Relaxed crystal structures

Na3GdBr6 (P21/c), relaxed in r2SCAN+rVV10:
{"group": "P2_1/n", "cell": {"a": 7.068, "b": 7.676, "c": 10.672, "beta": 91.01}, "sites": [["Gd", "2a", 0, 0, 0], ["Na", "2d", 0, 0, 0.5], ["Na", "4e", 0.5389, 0.9026, 0.2419], ["Br", "4e", 0.1516, 0.0593, 0.2439], ["Br", "4e", 0.6745, 0.1793, 0.0718], ["Br", "4e", 0.1662, 0.314, 0.9217]]}

K3GdF6 (P21/c), relaxed in r2SCAN+rVV10:
{"group": "P2_1/n", "cell": {"a": 6.286, "b": 6.587, "c": 8.906, "beta": 92.09}, "sites": [["Gd", "2a", 0, 0, 0], ["K", "2d", 0, 0, 0.5], ["K", "4e", 0.5225, 0.9411, 0.2419], ["F", "4e", 0.1289, 0.068, 0.2293], ["F", "4e", 0.7154, 0.1793, 0.0529], ["F", "4e", 0.1733, 0.2712, 0.9197]]}

Na3GdH6 (P21/c), relaxed in r2SCAN+rVV10:
{"group": "P2_1/n", "cell": {"a": 5.826, "b": 5.88, "c": 8.641, "beta": 92.79}, "sites": [["Gd", "2a", 0, 0, 0], ["Na", "2d", 0, 0, 0.5], ["Na", "4e", 0.5201, 0.9589, 0.2316], ["H", "4e", 0.1448, 0.1036, 0.2318], ["H", "4e", 0.6879, 0.1819, 0.0543], ["H", "4e", 0.1846, 0.2916, 0.9052]]}

Gd(NH2)3 (P63/m), relaxed in r2SCAN+rVV10:
{"group": "P6_3/m", "cell": {"a": 6.908, "c": 3.745}, "sites": [["Gd", "2c", "1/3", "2/3", 0.25], ["N", "6h", 0.3837, 0.3351, 0.25], ["H", "12i", 0.2994, 0.2303, 0.4573]]}

Gd(NH2)3 (R-3c), relaxed in r2SCAN+rVV10:
{"group": "R-3c", "cell": {"a": 6.003, "c": 17.507}, "sites": [["Gd", "6b", 0, 0, 0], ["N", "18e", 0.3381, 0, 0.25], ["H", "36f", 0.1767, -0.1087, 0.2819]]}

Gd(NH2)3 (P6322), relaxed in r2SCAN+rVV10:
{"group": "P6_322", "cell": {"a": 6.021, "c": 5.91}, "sites": [["Gd", "2c", "1/3", "2/3", 0.25], ["N", "6g", 0.3466, 0, 0], ["H", "12i", 0.2974, 0.1134, 0.0908]]}
